Relaxed structures from a DFT study of the reaction Ni(CH2CHCH2)(Cp)* → Ni(cyclo[CCHCHCHCH])(CH2CHCH2)* + H* on Al/Ni-terminated NiAl(110) precovered with 2.1 CH2CHCH2 per nm²

They can include metastable forms and reference structures, such as a clean host or a free molecule. Learned potentials proposed many of the starting structures, and made any amorphous part.

A slab (Al32C6H10Ni32), relaxed in rev-vdW-DF2 with the first 32 atoms held:
80
Lattice="9.9787 0 0 -3.3262 9.408 0 0 0 27.5" pbc="T T F"
Ni 0 0 6
Al 2.495 0 6
Ni 4.989 0 6
Al 7.484 0 6
Al -0.832 2.352 6
Ni 1.663 2.352 6
Al 4.158 2.352 6
Ni 6.652 2.352 6
Ni -1.663 4.704 6
Al 0.832 4.704 6
Ni 3.326 4.704 6
Al 5.821 4.704 6
Al -2.495 7.056 6
Ni 0 7.056 6
Al 2.495 7.056 6
Ni 4.989 7.056 6
Al 0.832 1.176 8.037
Ni 3.326 1.176 8.037
Al 5.821 1.176 8.037
Ni 8.316 1.176 8.037
Ni 0 3.528 8.037
Al 2.495 3.528 8.037
Ni 4.989 3.528 8.037
Al 7.484 3.528 8.037
Al -0.832 5.88 8.037
Ni 1.663 5.88 8.037
Al 4.158 5.88 8.037
Ni 6.653 5.88 8.037
Ni -1.663 8.232 8.037
Al 0.832 8.232 8.037
Ni 3.326 8.232 8.037
Al 5.821 8.232 8.037
Ni 4.966 0 10.02
Ni 1.683 2.367 10.033
Ni -1.658 4.711 10.012
Al 0.823 4.729 10.024
Ni 3.347 4.689 10.044
Al 2.479 7.045 10.011
Ni -0.004 7.069 10.026
Al 7.48 7.055 10.046
Al 2.5 0.034 10.081
Al 7.501 0.018 10.113
Al 4.154 2.346 10.11
Al 9.129 2.336 10.075
Ni 6.643 2.366 10.058
Al 5.805 4.694 10.062
Ni 4.985 7.072 10.068
Ni 6.609 9.378 10.134
Ni -0.005 3.608 11.937
Ni -1.68 8.233 11.935
Ni 3.228 8.159 11.926
Al 5.846 1.125 12.014
Al 0.815 1.222 12.03
Ni 1.639 5.909 11.974
Ni 6.645 5.88 11.953
Ni 4.974 3.529 12.145
Al 2.409 3.597 12.062
Al 7.48 3.598 12.082
Al 4.129 5.883 12.112
Al 0.794 8.235 12.141
Ni 3.303 1.227 12.247
Ni 8.285 1.288 12.229
Al -0.851 5.911 12.189
Al 5.804 8.171 12.301
C 3.554 2.467 14.187
C 4.76 3.279 14.171
C 8.975 0.669 14.284
C 3.486 1.057 14.309
C 7.814 1.464 14.275
C 5.662 8.621 14.336
H 2.612 3.016 14.354
H -0.052 1.188 14.456
H 4.385 0.524 14.636
H 6.882 0.98 14.582
H 7.909 2.51 14.582
H 5.641 2.784 14.593
H 4.629 4.273 14.612
H 2.558 0.617 14.681
H 4.724 8.179 14.7
H 6.54 8.186 14.828
